Relaxed structures from a DFT study of interstitial F in amorphous In-Zn oxide (In:Zn = 1:1)

They can include metastable forms and reference structures, such as a clean host or a free molecule. Learned potentials proposed many of the starting structures, and made any amorphous part.

A periodic cell (FIn36O90Zn36, charge -1), relaxed in r2SCAN:
163
Lattice="12.7836 0 0 0 12.7836 0 0 0 12.7836" pbc="T T T"
Zn 5.106 4.936 0.018
O 8.195 5.31 0.163
O 5.344 6.862 0.22
O 2.123 3.715 0.257
In 10.337 5.607 0.322
Zn 8.731 0.767 0.431
O 10.779 1.027 0.516
Zn 0.933 2.232 0.518
In 7.501 7.265 0.451
O 9.688 7.734 0.541
In 4.135 12.591 0.623
Zn 6.213 2.377 0.692
Zn 1.528 10.313 0.716
Zn 5.59 9.809 0.846
O 8.254 2.712 0.861
O 12.185 6.353 0.859
O 2.472 6.626 0.973
O 10.859 10.377 1.124
In 11.665 8.366 1.2
Zn 10.613 2.87 1.258
In 1.047 5.101 1.441
In 8.788 10.357 1.463
In 11.87 12.341 1.544
O 7.204 9.039 1.597
O 12.486 3.396 1.651
O 5.468 4.004 1.727
O 4.183 8.796 1.844
O 2.695 11.42 1.844
O 8.733 12.388 1.902
O 0.729 0.873 1.998
O 5.48 11.568 2.013
In 7.771 4.428 2.122
O 0.666 9.22 2.142
O 3.822 1.254 2.197
Zn 5.049 6.933 2.189
O 9.993 4.513 2.258
F 6.839 1.763 2.55
O 7.018 6.507 2.581
In 2.307 7.881 2.662
In 3.968 3.216 3.017
O 2.016 3.844 3.14
In 4.187 10.384 3.223
In 2.292 0.199 3.255
O 0.869 6.393 3.288
In 5.637 0.445 3.5
In 0.203 2.466 3.479
Zn 7.186 8.253 3.526
O 11.106 8.355 3.517
O 11.544 11.714 3.51
Zn 12.32 9.953 3.685
O 8.714 10.16 3.721
O 10.916 1.808 3.846
O 3.908 6.732 3.786
In 9.423 12.297 3.778
O 8.118 3.963 4.142
In 10.199 3.772 4.319
In 11.85 6.623 4.355
O 2.836 9.191 4.388
O 5.709 9.345 4.386
O 3.959 12.168 4.407
O 5.058 2.257 4.514
O 7.308 12.564 4.576
O 1.286 1.184 4.789
O 12.432 4.136 4.816
Zn 9.725 8.886 4.824
Zn 7.075 10.632 4.844
In 1.544 5.164 4.87
Zn 6.623 3.177 5.105
Zn 8.049 5.816 5.09
O 10.139 5.805 5.162
Zn 4.424 5.612 5.258
O 8.062 7.823 5.333
Zn 4.377 8.207 5.281
O 6.202 5.125 5.454
O 3.166 4.26 5.641
O 12.776 9.919 5.637
Zn 11.027 1.138 5.711
Zn 1.915 10.23 5.657
O 9.804 12.385 5.783
O 0.364 6.646 6.009
Zn 11.28 11.089 6.322
Zn 4.1 12.664 6.284
O 10.421 2.898 6.382
In 7.867 0.06 6.681
O 7.272 2.188 6.684
O 10.21 9.452 6.724
O 7.429 10.716 6.748
O 2.347 11.776 6.663
Zn 12.132 3.771 6.817
In 1.318 0.842 6.913
O 4.745 7.097 6.871
Zn 0.435 8.377 6.865
O 12.1 0.066 7.013
O 8.305 4.959 7.1
Zn 10.005 5.964 7.146
O 5.769 12.722 7.196
In 8.1 8.855 7.3
O 3.468 1.488 7.37
O 2.3 8.957 7.406
O 0.896 2.871 7.512
In 6.283 5.535 7.497
In 2.927 3.618 7.635
Zn 5.578 1.888 7.66
In 8.856 2.999 7.804
O 5.061 3.895 8.033
O 2.33 5.636 7.975
O 11.487 5.123 8.116
O 9.179 0.883 8.231
O 9.2 7.335 8.285
Zn 2.37 10.737 8.298
In 3.308 7.418 8.449
Zn 6.031 11.114 8.354
Zn 11.171 0.644 8.599
Zn 10.659 8.691 8.58
O 12.481 8.064 8.7
In 0.502 6.032 8.857
O 6.738 9.253 8.9
O 1.451 0.562 9.13
O 4.112 11.373 9.074
In 3.534 0.751 9.524
O 6.567 5.945 9.488
O 11.459 2.288 9.577
Zn 0.724 2.466 9.637
O 5.427 1.639 9.664
O 8.905 3.986 9.671
Zn 8.524 6.056 9.716
O 2.92 2.954 9.798
O 7.264 11.919 9.779
O 1.297 10.616 9.878
Zn 9.003 0.036 10.008
In 4.971 3.748 10.125
In 11.055 4.304 10.132
Zn 6.139 7.736 10.056
O 9.834 9.602 10.092
O 1.827 7.107 10.24
O 4.269 8.23 10.171
O 0.42 4.46 10.272
O 10.971 12.464 10.42
In 0.712 8.788 10.598
In 7.619 10.089 10.772
Zn 6.511 0.572 10.907
O 10.186 6.146 10.863
In 3.809 10.326 10.873
In 0.986 12.4 10.984
Zn 2.147 4.228 11.22
O 3.87 5.227 11.248
O 7.702 8.001 11.269
Zn 9.927 8.014 11.297
O 8.372 1.293 11.351
Zn 11.277 1.51 11.453
O 3.114 12.369 11.526
O 0.491 1.562 11.561
In 8.332 3.447 11.655
In 10.857 10.747 11.684
O 6.21 3.637 11.758
O 11.862 8.824 11.82
O 5.643 10.349 11.831
In 3.352 7.223 11.947
O 10.514 3.631 12.099
O 2.411 9.248 12.088
O 8.792 11.029 12.223
O 5.677 0.817 12.586
O 0.112 11.45 12.622

A periodic cell (FIn36O90Zn36, charge -1), relaxed in HSE06:
163
Lattice="12.7836 0 0 0 12.7836 0 0 0 12.7836" pbc="T T T"
O 8.192 5.329 0.162
O 5.343 6.88 0.211
O 2.116 3.721 0.272
In 10.33 5.619 0.311
In 7.503 7.277 0.442
Zn 8.745 0.818 0.487
O 10.789 1.052 0.53
Zn 0.933 2.23 0.532
O 9.698 7.732 0.538
In 4.102 12.601 0.635
Zn 6.208 2.387 0.657
Zn 1.522 10.316 0.71
O 8.229 2.748 0.863
O 12.177 6.348 0.854
Zn 5.602 9.827 0.863
O 2.462 6.644 0.96
O 10.879 10.356 1.123
In 11.681 8.357 1.181
Zn 10.655 2.901 1.258
In 1.048 5.114 1.434
In 8.822 10.334 1.438
O 7.227 9.049 1.578
In 11.842 12.346 1.553
O 12.512 3.413 1.671
O 5.478 4.005 1.7
O 4.175 8.808 1.849
O 2.673 11.428 1.859
O 8.813 12.354 1.895
O 0.705 0.869 2.017
O 5.441 11.575 2.006
In 7.789 4.459 2.113
O 0.672 9.201 2.131
O 3.78 1.249 2.196
Zn 5.055 6.955 2.184
O 9.998 4.527 2.251
F 6.832 1.621 2.442
O 7.02 6.527 2.567
In 2.313 7.877 2.66
In 3.973 3.212 2.944
O 2.043 3.843 3.148
In 4.167 10.39 3.221
In 2.274 0.203 3.26
O 0.877 6.384 3.273
In 5.614 0.442 3.513
In 0.218 2.477 3.49
Zn 7.214 8.277 3.517
O 11.113 8.34 3.526
O 11.517 11.696 3.504
Zn 12.322 9.94 3.676
O 8.691 10.123 3.721
O 10.947 1.858 3.846
O 3.911 6.732 3.786
In 9.392 12.219 3.792
O 8.126 3.977 4.124
In 10.206 3.786 4.312
In 11.867 6.621 4.347
O 5.086 2.293 4.437
O 2.835 9.198 4.384
O 5.702 9.349 4.367
O 3.949 12.174 4.407
O 7.287 12.548 4.576
O 1.28 1.175 4.794
O 12.452 4.14 4.824
Zn 9.733 8.869 4.834
In 1.548 5.159 4.85
Zn 7.054 10.62 4.872
Zn 6.635 3.19 5.101
Zn 8.057 5.816 5.116
O 10.161 5.802 5.157
Zn 4.425 5.607 5.266
O 8.065 7.826 5.35
Zn 4.381 8.203 5.261
O 6.205 5.126 5.474
O 12.782 9.917 5.633
Zn 11.013 1.15 5.689
O 3.144 4.295 5.684
Zn 1.919 10.216 5.681
O 9.79 12.404 5.77
O 0.385 6.653 5.971
Zn 11.295 11.105 6.318
Zn 4.082 12.648 6.301
O 10.416 2.91 6.385
In 7.859 0.065 6.674
O 7.259 2.188 6.688
O 10.217 9.471 6.726
O 2.334 11.776 6.682
Zn 12.139 3.772 6.82
O 7.451 10.723 6.759
In 1.31 0.841 6.918
O 4.727 7.092 6.867
Zn 0.439 8.36 6.865
O 12.088 0.086 7.01
O 8.305 4.958 7.111
Zn 10.024 5.948 7.145
O 5.766 12.709 7.193
In 8.125 8.866 7.307
O 3.464 1.491 7.372
O 2.293 8.96 7.43
O 0.9 2.857 7.521
In 6.271 5.52 7.505
Zn 5.565 1.879 7.667
In 2.913 3.623 7.651
In 8.851 2.998 7.792
O 2.32 5.636 8.031
O 5.047 3.898 8.061
O 11.507 5.118 8.131
O 9.158 0.889 8.232
O 9.225 7.342 8.262
Zn 2.332 10.742 8.33
In 3.303 7.416 8.442
Zn 6.043 11.12 8.37
Zn 11.15 0.646 8.604
Zn 10.679 8.691 8.573
O 12.494 8.037 8.702
In 0.503 6.028 8.909
O 6.767 9.264 8.899
O 1.461 0.549 9.139
O 4.092 11.356 9.09
In 3.523 0.734 9.515
O 6.598 5.983 9.453
O 11.466 2.281 9.596
Zn 0.724 2.454 9.648
O 5.397 1.617 9.662
O 8.919 3.965 9.666
Zn 8.545 6.046 9.682
O 2.906 2.943 9.804
O 1.17 10.634 9.848
O 7.257 11.916 9.807
Zn 8.982 0.061 10.027
Zn 6.15 7.751 10.049
In 4.936 3.707 10.137
In 11.054 4.29 10.138
O 9.857 9.591 10.09
O 4.266 8.217 10.157
O 0.409 4.455 10.298
O 1.819 7.116 10.272
O 10.938 12.463 10.427
In 0.717 8.797 10.593
In 7.642 10.085 10.772
Zn 6.493 0.57 10.926
O 10.189 6.136 10.853
In 3.856 10.315 10.887
In 1.004 12.388 10.999
Zn 2.148 4.226 11.234
O 3.874 5.221 11.244
O 7.708 8.012 11.273
Zn 9.928 8.007 11.295
O 8.343 1.298 11.387
Zn 11.296 1.476 11.456
O 3.109 12.33 11.535
O 0.505 1.54 11.573
In 8.34 3.451 11.654
O 6.228 3.654 11.715
In 10.873 10.738 11.673
O 11.88 8.829 11.82
O 5.671 10.32 11.83
In 3.346 7.219 11.936
O 10.499 3.652 12.106
O 2.422 9.271 12.059
O 8.823 10.991 12.214
O 5.578 0.861 12.552
O 0.096 11.467 12.63
Zn 5.154 4.96 12.77
